Relaxed surfaces of HoRuSi2 (P21/m)

Miller indices refer to the conventional cell with roughly a = 4.4 Å, b = 4.0 Å, c = 8.1 Å, beta = 101.2°. A slab's termination, or an adsorbate's site, needn't be the most stable one. Unless it was free, the lattice is the bulk crystal's, which may come from another functional.

A (100) slab (4 Ho, 4 Ru and 8 Si atoms), relaxed in r2SCAN:
16
Lattice="3.9935 0 0 0 8.1268 0 0 0 23.2154" pbc="T T F"
Si 2.995 3.072 7.999
Ho 0.998 5.475 8.152
Ru 0.998 2.601 8.985
Si 0.998 0.273 9.204
Si 2.995 7.051 9.722
Ru 2.995 4.668 9.932
Si 0.998 3.814 10.926
Ho 2.995 1.567 11.197
Ho 0.998 6.56 12.019
Si 2.995 4.312 12.29
Ru 0.998 3.459 13.283
Si 0.998 1.076 13.493
Si 2.995 7.854 14.011
Ru 2.995 5.525 14.23
Ho 2.995 2.651 15.063
Si 0.998 5.055 15.216

A (100) slab with H added as an adsorbate (1 H, 8 Ho, 8 Ru and 16 Si atoms), relaxed in r2SCAN with the first 16 atoms held:
33
Lattice="7.9871 0 0 0 8.1268 0 0 0 23.2154" pbc="T T F"
Si 2.995 3.072 6.749
Si 6.989 3.072 6.749
Ho 0.998 5.475 6.902
Ho 4.992 5.475 6.902
Ru 0.998 2.601 7.735
Ru 4.992 2.601 7.735
Si 0.998 0.273 7.954
Si 4.992 0.273 7.954
Si 2.995 7.051 8.472
Si 6.989 7.051 8.472
Ru 2.995 4.668 8.682
Ru 6.989 4.668 8.682
Si 0.998 3.814 9.676
Si 4.992 3.814 9.676
Ho 2.995 1.567 9.947
Ho 6.989 1.567 9.947
Ho 0.998 6.552 10.727
Ho 4.992 6.544 10.764
Si 2.993 4.302 11.055
Si 6.991 4.302 11.055
Ru 0.998 3.429 11.997
Ru 4.992 3.465 12.052
Si 0.998 1.049 12.204
Si 4.992 1.071 12.267
Si 2.997 7.824 12.74
Si 6.987 7.824 12.74
Ru 2.897 5.488 13.019
Ru 7.087 5.488 13.019
Ho 2.932 2.567 13.838
Ho 7.051 2.567 13.838
Si 4.992 5.196 13.815
Si 0.998 4.764 14.139
H 0.998 3.403 15.141

A (100) slab with H added as an adsorbate (1 H, 8 Ho, 8 Ru and 16 Si atoms), relaxed in r2SCAN with the first 16 atoms held:
33
Lattice="7.9871 0 0 0 8.1268 0 0 0 23.2154" pbc="T T F"
Si 2.995 3.072 6.749
Si 6.989 3.072 6.749
Ho 0.998 5.475 6.902
Ho 4.992 5.475 6.902
Ru 0.998 2.601 7.735
Ru 4.992 2.601 7.735
Si 0.998 0.273 7.954
Si 4.992 0.273 7.954
Si 2.995 7.051 8.472
Si 6.989 7.051 8.472
Ru 2.995 4.668 8.682
Ru 6.989 4.668 8.682
Si 0.998 3.814 9.676
Si 4.992 3.814 9.676
Ho 2.995 1.567 9.947
Ho 6.989 1.567 9.947
Ho 0.998 6.545 10.748
Ho 4.992 6.567 10.751
Si 3.02 4.3 11.062
Si 6.964 4.3 11.062
Ru 4.992 3.43 12.039
Ru 0.998 3.478 11.997
Si 0.998 1.078 12.178
Si 4.992 1.087 12.284
Si 2.984 7.851 12.734
Si 6.999 7.851 12.734
Ru 3.098 5.515 13.002
Ru 6.886 5.515 13.002
Si 0.998 5.232 13.799
Ho 2.789 2.562 13.978
Ho 7.195 2.562 13.978
Si 4.992 4.739 14.086
H 0.998 2.333 15.24

A (100) slab with H added as an adsorbate (1 H, 8 Ho, 8 Ru and 16 Si atoms), relaxed in r2SCAN with the first 16 atoms held:
33
Lattice="7.9871 0 0 0 8.1268 0 0 0 23.2154" pbc="T T F"
Si 2.995 3.072 6.749
Si 6.989 3.072 6.749
Ho 0.998 5.475 6.902
Ho 4.992 5.475 6.902
Ru 0.998 2.601 7.735
Ru 4.992 2.601 7.735
Si 0.998 0.273 7.954
Si 4.992 0.273 7.954
Si 2.995 7.051 8.472
Si 6.989 7.051 8.472
Ru 2.995 4.668 8.682
Ru 6.989 4.668 8.682
Si 0.998 3.814 9.676
Si 4.992 3.814 9.676
Ho 2.995 1.567 9.947
Ho 6.989 1.567 9.947
Ho 5.007 6.559 10.726
Ho 0.997 6.543 10.771
Si 3.007 4.313 11.048
Si 6.981 4.303 11.048
Ru 4.983 3.444 12.04
Ru 1.009 3.468 12.029
Si 0.975 1.079 12.248
Si 4.983 1.057 12.223
Si 6.973 7.824 12.74
Si 2.957 7.859 12.658
Ru 3.072 5.53 13.047
Ru 6.925 5.495 12.995
Ho 3.001 2.598 13.82
Ho 6.978 2.611 13.83
Si 0.993 5.153 13.861
H 4.067 6.358 14.084
Si 5.025 4.767 14.151

A (100) slab with CO added as an adsorbate (1 C, 8 Ho, 1 O, 8 Ru and 16 Si atoms), relaxed in r2SCAN with the first 16 atoms held:
34
Lattice="7.9871 0 0 0 8.1268 0 0 0 23.2154" pbc="T T F"
Si 2.995 3.072 6.749
Si 6.989 3.072 6.749
Ho 0.998 5.475 6.902
Ho 4.992 5.475 6.902
Ru 0.998 2.601 7.735
Ru 4.992 2.601 7.735
Si 0.998 0.273 7.954
Si 4.992 0.273 7.954
Si 2.995 7.051 8.472
Si 6.989 7.051 8.472
Ru 2.995 4.668 8.682
Ru 6.989 4.668 8.682
Si 0.998 3.814 9.676
Si 4.992 3.814 9.676
Ho 2.995 1.567 9.947
Ho 6.989 1.567 9.947
Ho 0.997 6.575 10.72
Ho 4.991 6.563 10.744
Si 2.985 4.306 11.047
Si 6.995 4.291 11.061
Ru 1.011 3.449 12.025
Ru 4.975 3.498 12.024
Si 1.002 1.077 12.185
Si 4.992 1.103 12.264
Si 3 7.862 12.698
Si 6.996 7.858 12.696
Ru 2.911 5.532 12.976
Ru 7.084 5.535 12.976
Si 5.002 5.236 13.8
Ho 2.976 2.617 13.927
Ho 7.001 2.588 13.901
Si 1.003 4.847 14.122
C 1.118 3.169 15.291
O 0.11 2.697 15.866

A (100) slab with CO added as an adsorbate (1 C, 8 Ho, 1 O, 8 Ru and 16 Si atoms), relaxed in r2SCAN with the first 16 atoms held:
34
Lattice="7.9871 0 0 0 8.1268 0 0 0 23.2154" pbc="T T F"
Si 2.995 3.072 6.749
Si 6.989 3.072 6.749
Ho 0.998 5.475 6.902
Ho 4.992 5.475 6.902
Ru 0.998 2.601 7.735
Ru 4.992 2.601 7.735
Si 0.998 0.273 7.954
Si 4.992 0.273 7.954
Si 2.995 7.051 8.472
Si 6.989 7.051 8.472
Ru 2.995 4.668 8.682
Ru 6.989 4.668 8.682
Si 0.998 3.814 9.676
Si 4.992 3.814 9.676
Ho 2.995 1.567 9.947
Ho 6.989 1.567 9.947
Ho 5.022 6.556 10.72
Ho 0.981 6.542 10.76
Si 3.002 4.304 11.067
Si 6.978 4.297 11.057
Ru 1.011 3.455 12.035
Ru 4.972 3.451 12.038
Si 5.021 1.065 12.196
Si 0.976 1.065 12.254
Si 2.998 7.89 12.414
Si 6.986 7.814 12.779
Ru 6.882 5.471 13.018
Ru 3.099 5.589 13.228
Ho 3.037 2.503 13.848
Ho 6.982 2.547 13.894
Si 0.94 5.042 13.86
Si 5.057 4.596 14.234
C 3.208 6.734 14.695
O 3.253 7.489 15.584

A (111) slab (8 Ho, 8 Ru and 16 Si atoms), relaxed in r2SCAN:
32
Lattice="5.9376 0 0 1.4437 8.9392 0 0 0 24.5375" pbc="T T F"
Si 5.788 6.232 7.747
Si 1.91 2.777 8.215
Ru 1.556 7.739 8.182
Ho 3.297 0.141 8.41
Si 3.454 6.416 8.373
Ho 4.759 3.636 8.59
Si 0.363 1.035 8.693
Ru 1.636 4.994 8.885
Ru 5.279 6.533 10.133
Si 3.313 5.182 10.618
Si 5.011 1.65 10.712
Ho 2.122 7.838 10.881
Si 0.862 5.054 11.117
Ho 2.059 2.401 11.181
Si 5.095 8.632 11.292
Ru 4.873 3.798 11.669
Ru 2.509 5.141 12.868
Si 2.287 0.307 13.246
Si 6.519 3.885 13.421
Ho 5.322 6.538 13.356
Ho 5.259 1.101 13.657
Si 2.37 7.289 13.826
Si 4.068 3.757 13.919
Ru 2.102 2.406 14.404
Ru 5.746 3.945 15.653
Si 7.018 7.905 15.845
Ho 2.622 5.304 15.948
Ho 4.084 8.799 16.128
Si 3.927 2.523 16.164
Si 5.471 6.162 16.322
Ru 5.825 1.2 16.355
Si 1.593 2.707 16.791

A (111) slab with H added as an adsorbate (1 H, 16 Ho, 16 Ru and 32 Si atoms), relaxed in r2SCAN with the first 32 atoms held:
65
Lattice="-4.4939 8.9392 0 -7.3813 -8.9392 0 0 0 24.5375" pbc="T T F"
Si -7.531 -2.707 6.497
Si -6.087 6.232 6.497
Ru -5.825 -1.2 6.932
Ru -4.381 7.739 6.932
Si -5.471 -6.162 6.965
Si -4.028 2.777 6.965
Si -9.865 -2.523 7.123
Si -3.927 -2.523 7.123
Ho -8.578 0.141 7.16
Ho -2.64 0.141 7.16
Ho -8.559 -5.304 7.34
Ho -7.116 3.636 7.34
Si -7.018 -7.905 7.443
Si -5.575 1.035 7.443
Ru -5.746 -3.945 7.635
Ru -4.302 4.994 7.635
Ru -8.039 -2.406 8.883
Ru -2.102 -2.406 8.883
Si -4.068 -3.757 9.368
Si -2.624 5.182 9.368
Si -6.864 1.65 9.462
Si -0.927 1.65 9.462
Ho -11.197 -1.101 9.631
Ho -5.259 -1.101 9.631
Si -6.519 -3.885 9.867
Ho -9.816 2.401 9.931
Ho -3.879 2.401 9.931
Si -5.076 5.054 9.867
Si -8.224 -0.307 10.042
Si -2.287 -0.307 10.042
Ru -8.446 -5.141 10.419
Ru -7.003 3.798 10.419
Ru -4.875 -3.797 11.615
Ru -3.433 5.146 11.62
Si -9.599 0.306 11.999
Si -3.648 0.298 12.02
Ho -7.998 -2.408 12.103
Ho -2.079 -2.408 12.097
Si -6.797 -5.065 12.178
Si -5.363 3.89 12.172
Ho -6.62 1.093 12.41
Ho -0.698 1.087 12.422
Si -5.023 -1.659 12.578
Si -10.957 -1.642 12.568
Si -9.257 -5.188 12.653
Si -7.816 3.741 12.656
Ru -9.747 2.399 13.124
Ru -3.857 2.406 13.156
Ru -7.575 -5.048 14.415
Ru -6.147 3.933 14.396
Si -6.303 -1.054 14.59
Si -4.836 7.879 14.583
Ho -4.789 -3.675 14.684
Ho -3.328 5.293 14.705
Ho -9.237 -0.154 14.885
Ho -3.266 -0.132 14.937
Si -7.967 2.505 14.902
Si -2.069 2.574 14.86
Si -7.84 -2.811 15.072
Ru -6.063 1.182 15.107
Si -6.406 6.146 15.072
Ru -7.684 -7.797 15.248
Si -5.842 -6.356 15.539
Si -4.386 2.718 15.555
H -1.195 0.366 16.374

A (111) slab with H added as an adsorbate (1 H, 16 Ho, 16 Ru and 32 Si atoms), relaxed in r2SCAN with the first 32 atoms held:
65
Lattice="-4.4939 8.9392 0 -7.3813 -8.9392 0 0 0 24.5375" pbc="T T F"
Si -7.531 -2.707 6.497
Si -6.087 6.232 6.497
Ru -5.825 -1.2 6.932
Ru -4.381 7.739 6.932
Si -5.471 -6.162 6.965
Si -4.028 2.777 6.965
Si -9.865 -2.523 7.123
Si -3.927 -2.523 7.123
Ho -8.578 0.141 7.16
Ho -2.64 0.141 7.16
Ho -8.559 -5.304 7.34
Ho -7.116 3.636 7.34
Si -7.018 -7.905 7.443
Si -5.575 1.035 7.443
Ru -5.746 -3.945 7.635
Ru -4.302 4.994 7.635
Ru -8.039 -2.406 8.883
Ru -2.102 -2.406 8.883
Si -4.068 -3.757 9.368
Si -2.624 5.182 9.368
Si -6.864 1.65 9.462
Si -0.927 1.65 9.462
Ho -11.197 -1.101 9.631
Ho -5.259 -1.101 9.631
Si -6.519 -3.885 9.867
Ho -9.816 2.401 9.931
Ho -3.879 2.401 9.931
Si -5.076 5.054 9.867
Si -8.224 -0.307 10.042
Si -2.287 -0.307 10.042
Ru -8.446 -5.141 10.419
Ru -7.003 3.798 10.419
Ru -4.876 -3.797 11.619
Ru -3.43 5.149 11.622
Si -9.591 0.308 12
Si -3.66 0.305 11.994
Ho -7.989 -2.408 12.107
Ho -2.076 -2.404 12.097
Si -6.8 -5.065 12.169
Si -5.358 3.887 12.172
Ho -6.622 1.098 12.406
Ho -0.688 1.096 12.397
Si -5.021 -1.651 12.579
Si -10.949 -1.644 12.582
Si -9.257 -5.197 12.661
Si -7.81 3.752 12.668
Ru -9.761 2.406 13.145
Ru -3.84 2.401 13.155
Ru -7.577 -5.034 14.403
Ru -6.126 3.945 14.402
Si -4.926 7.92 14.5
Si -6.316 -1.046 14.595
Ho -4.751 -3.633 14.707
Ho -3.321 5.284 14.696
Ho -3.316 -0.15 14.877
Ho -9.258 -0.14 14.907
Si -7.944 2.526 14.915
Si -2.013 2.493 14.89
Si -7.846 -2.802 15.073
Ru -6.054 1.188 15.102
Si -6.39 6.165 15.09
Ru -7.443 -7.769 15.205
Si -5.76 -6.202 15.53
Si -4.355 2.698 15.542
H -11.239 0.091 16.263

A (111) slab with CO added as an adsorbate (1 C, 16 Ho, 1 O, 16 Ru and 32 Si atoms), relaxed in r2SCAN with the first 32 atoms held:
66
Lattice="-4.4939 8.9392 0 -7.3813 -8.9392 0 0 0 24.5375" pbc="T T F"
Si -7.531 -2.707 6.497
Si -6.087 6.232 6.497
Ru -5.825 -1.2 6.932
Ru -4.381 7.739 6.932
Si -5.471 -6.162 6.965
Si -4.028 2.777 6.965
Si -9.865 -2.523 7.123
Si -3.927 -2.523 7.123
Ho -8.578 0.141 7.16
Ho -2.64 0.141 7.16
Ho -8.559 -5.304 7.34
Ho -7.116 3.636 7.34
Si -7.018 -7.905 7.443
Si -5.575 1.035 7.443
Ru -5.746 -3.945 7.635
Ru -4.302 4.994 7.635
Ru -8.039 -2.406 8.883
Ru -2.102 -2.406 8.883
Si -4.068 -3.757 9.368
Si -2.624 5.182 9.368
Si -6.864 1.65 9.462
Si -0.927 1.65 9.462
Ho -11.197 -1.101 9.631
Ho -5.259 -1.101 9.631
Si -6.519 -3.885 9.867
Ho -9.816 2.401 9.931
Ho -3.879 2.401 9.931
Si -5.076 5.054 9.867
Si -8.224 -0.307 10.042
Si -2.287 -0.307 10.042
Ru -8.446 -5.141 10.419
Ru -7.003 3.798 10.419
Ru -4.876 -3.801 11.62
Ru -3.429 5.153 11.621
Si -9.61 0.311 12
Si -3.656 0.302 11.991
Ho -7.99 -2.405 12.105
Ho -2.072 -2.402 12.096
Si -6.8 -5.064 12.175
Si -5.356 3.889 12.172
Ho -6.622 1.098 12.409
Ho -0.714 1.105 12.357
Si -5.019 -1.657 12.579
Si -10.943 -1.637 12.577
Si -9.253 -5.188 12.665
Si -7.814 3.746 12.668
Ru -3.833 2.399 13.144
Ru -9.778 2.394 13.153
Ru -7.568 -5.023 14.408
Ru -6.115 3.945 14.399
Si -4.865 7.928 14.532
Si -6.312 -1.039 14.584
Ho -4.739 -3.64 14.708
Ho -3.319 5.29 14.705
Ho -9.241 -0.129 14.892
Ho -3.313 -0.142 14.871
Si -7.95 2.537 14.911
Si -2.012 2.535 14.887
Si -7.844 -2.795 15.071
Ru -6.055 1.196 15.107
Si -6.371 6.175 15.073
Ru -7.5 -7.756 15.364
Si -4.339 2.698 15.539
Si -5.771 -6.207 15.564
C -0.474 0.565 17.073
O -0.725 0.194 18.14

A (100) slab (6 Ho, 6 Ru and 12 Si atoms), relaxed in r2SCAN:
24
Lattice="3.9935 0 0 0 8.1268 0 0 0 27.5146" pbc="T T F"
Si 2.995 3.075 7.988
Ho 0.998 5.495 8.164
Ru 0.998 2.597 8.967
Si 0.998 0.281 9.244
Si 2.995 7.051 9.742
Ru 2.995 4.657 9.922
Si 0.998 3.808 10.906
Ho 2.995 1.571 11.271
Ho 0.998 6.567 12.036
Si 2.995 4.295 12.291
Ru 0.998 3.48 13.262
Si 0.998 1.15 13.584
Si 2.995 7.885 13.93
Ru 2.995 5.554 14.253
Si 0.998 4.74 15.224
Ho 2.995 2.467 15.478
Ho 0.998 7.464 16.243
Si 2.995 5.227 16.609
Ru 0.998 4.378 17.593
Si 0.998 1.983 17.773
Si 2.995 0.627 18.27
Ru 2.995 6.438 18.547
Ho 2.995 3.54 19.351
Si 0.998 5.959 19.527

A (10-1) slab (6 Ho, 6 Ru and 12 Si atoms), relaxed in r2SCAN:
24
Lattice="3.9935 0 0 0 8.4023 0 0 0 26.8312" pbc="T T F"
Ho 2.995 1.375 8.116
Ru 2.995 4.856 8.191
Si 0.998 3.617 8.272
Si 2.995 7.033 9.081
Si 0.998 8.286 9.712
Si 2.995 3.438 9.959
Ru 0.998 2.166 10.325
Ho 0.998 5.417 10.836
Ho 2.995 0.07 11.907
Ru 2.995 3.433 12.284
Si 0.998 2.217 12.669
Si 2.995 5.606 13.166
Si 0.998 6.939 13.665
Si 2.995 1.925 14.162
Ru 0.998 0.71 14.547
Ho 0.998 4.072 14.924
Ho 2.995 7.128 15.995
Ru 2.995 1.977 16.507
Si 0.998 0.704 16.873
Si 2.995 4.259 17.119
Si 0.998 5.512 17.75
Si 2.995 0.525 18.559
Ru 0.998 7.689 18.64
Ho 0.998 2.767 18.715

A (010) slab (6 Ho, 6 Ru and 12 Si atoms), relaxed in r2SCAN:
24
Lattice="4.3939 0 0 -1.6787 7.9515 0 0 0 25.3238" pbc="T T F"
Si 2.846 4.084 7.53
Ru 0.652 4.942 7.637
Si 0.529 7.338 7.728
Ho 0.037 1.566 7.842
Ru 2.07 3.073 9.576
Si -0.077 3.993 9.606
Ho 2.615 6.349 9.612
Si 2.194 0.707 9.709
Si 2.818 4.037 11.63
Ho 0.055 1.639 11.667
Ru 0.659 4.891 11.664
Si 0.514 7.243 11.688
Si 2.202 0.709 13.635
Ru 2.056 3.061 13.66
Si -0.103 3.915 13.694
Ho 2.661 6.313 13.657
Si 0.521 7.245 15.615
Ho 0.1 1.602 15.712
Si 2.792 3.958 15.718
Ru 0.645 4.878 15.748
Ho 2.679 6.386 17.481
Si 2.187 0.614 17.595
Ru 2.063 3.01 17.687
Si -0.131 3.868 17.794
